Relaxed structures from a DFT study of interstitial O at the Σ3 (111)[1-10] symmetric tilt grain boundary in CsCl-type NiAl

They can include metastable forms and reference structures, such as a clean host or a free molecule. Learned potentials proposed many of the starting structures, and made any amorphous part.

A slab (Al64Ni64O), relaxed in r2SCAN with the first 20 atoms held:
129
Lattice="8.0999 0 0 4.05 7.0148 0 0 0 38.69" pbc="T T F"
Al 3.035 1.76 18.097
Al 7.085 1.76 18.097
Al 5.06 5.267 18.097
Al 9.11 5.267 18.097
Ni 5.06 2.929 18.69
Ni 9.11 2.929 18.69
Ni 7.085 6.436 18.69
Ni 11.135 6.436 18.69
Al 1.01 0.59 19.867
Al 5.06 0.59 19.867
Al 3.035 4.098 19.867
Al 7.085 4.098 19.867
Ni 5.06 2.929 21.057
Ni 9.11 2.929 21.057
Ni 7.085 6.436 21.057
Ni 11.135 6.436 21.057
Al 3.035 1.76 21.625
Al 7.085 1.76 21.625
Al 5.06 5.267 21.625
Al 9.11 5.267 21.625
Al 5.061 2.924 6.523
Al 9.111 2.924 6.523
Al 7.086 6.431 6.523
Al 11.136 6.431 6.523
Ni 1.012 0.583 7.367
Ni 5.062 0.583 7.367
Ni 3.037 4.09 7.367
Ni 7.087 4.09 7.367
Al 3.036 1.753 8.04
Al 7.086 1.753 8.04
Al 5.061 5.26 8.04
Al 9.111 5.26 8.04
Ni 5.061 2.921 8.956
Ni 9.111 2.921 8.956
Ni 7.086 6.428 8.956
Ni 11.136 6.428 8.956
Al 1.011 0.584 9.781
Al 5.061 0.584 9.781
Al 3.036 4.092 9.781
Al 7.086 4.092 9.781
Ni 3.036 1.754 10.591
Ni 7.086 1.754 10.591
Ni 5.061 5.262 10.591
Ni 9.111 5.262 10.591
Al 5.061 2.923 11.422
Al 9.111 2.923 11.422
Al 7.086 6.431 11.422
Al 11.136 6.431 11.422
Ni 1.011 0.588 12.27
Ni 5.061 0.588 12.27
Ni 3.036 4.096 12.27
Ni 7.086 4.096 12.27
Al 3.036 1.756 13.083
Al 7.086 1.756 13.083
Al 5.061 5.264 13.083
Al 9.111 5.264 13.083
Ni 5.061 2.925 13.886
Ni 9.111 2.925 13.886
Ni 7.086 6.432 13.886
Ni 11.136 6.432 13.886
Al 1.011 0.588 14.75
Al 5.061 0.588 14.75
Al 3.036 4.095 14.75
Al 7.086 4.095 14.75
Ni 3.036 1.757 15.568
Ni 7.085 1.757 15.568
Ni 5.061 5.264 15.568
Ni 9.11 5.264 15.568
Al 5.061 2.927 16.341
Al 9.11 2.927 16.341
Al 7.086 6.434 16.341
Al 11.135 6.434 16.341
Ni 1.01 0.59 17.281
Ni 5.06 0.59 17.282
Ni 3.035 4.098 17.282
Ni 7.085 4.098 17.282
Ni 1.011 0.59 22.464
Ni 5.06 0.589 22.46
Ni 3.037 4.096 22.461
Ni 7.085 4.097 22.46
Al 5.067 2.923 23.398
Al 9.114 2.926 23.399
Al 7.09 6.431 23.398
Al 11.137 6.431 23.399
Ni 3.043 1.753 24.151
Ni 7.093 1.752 24.16
Ni 5.067 5.259 24.151
Ni 9.114 5.262 24.159
Al 1.017 0.584 24.99
Al 5.067 0.584 24.993
Al 3.041 4.092 24.987
Al 7.092 4.091 24.993
Ni 5.071 2.921 25.844
Ni 7.095 6.428 25.846
Ni 9.117 2.922 25.851
Ni 11.142 6.431 25.852
Al 3.045 1.753 26.643
Al 5.068 5.257 26.643
Al 7.092 1.753 26.658
Al 9.117 5.26 26.657
Ni 1.018 0.583 27.462
Ni 5.067 0.586 27.478
Ni 3.041 4.091 27.457
Ni 7.09 4.09 27.479
Al 5.071 2.919 28.339
Al 9.119 2.918 28.327
Al 7.103 6.423 28.331
Al 11.146 6.43 28.327
Ni 3.046 1.736 29.105
Ni 5.083 5.264 29.107
Ni 7.095 1.75 29.162
Ni 9.129 5.252 29.154
Al 1.036 0.573 29.914
Al 5.062 0.576 29.932
Al 3.064 4.078 29.899
Al 7.097 4.099 29.932
Ni 9.114 2.955 30.828
Ni 11.111 6.414 30.828
Ni 5.049 2.932 30.872
Ni 7.116 6.414 30.884
Al 7.28 1.643 31.647
Al 2.997 1.79 31.617
Al 5.012 5.278 31.618
Al 9.041 5.304 31.736
Ni 1.127 0.519 32.205
Ni 5.023 0.726 32.226
Ni 2.957 4.139 32.161
Ni 6.947 4.056 32.226
O 6.067 2.343 32.714
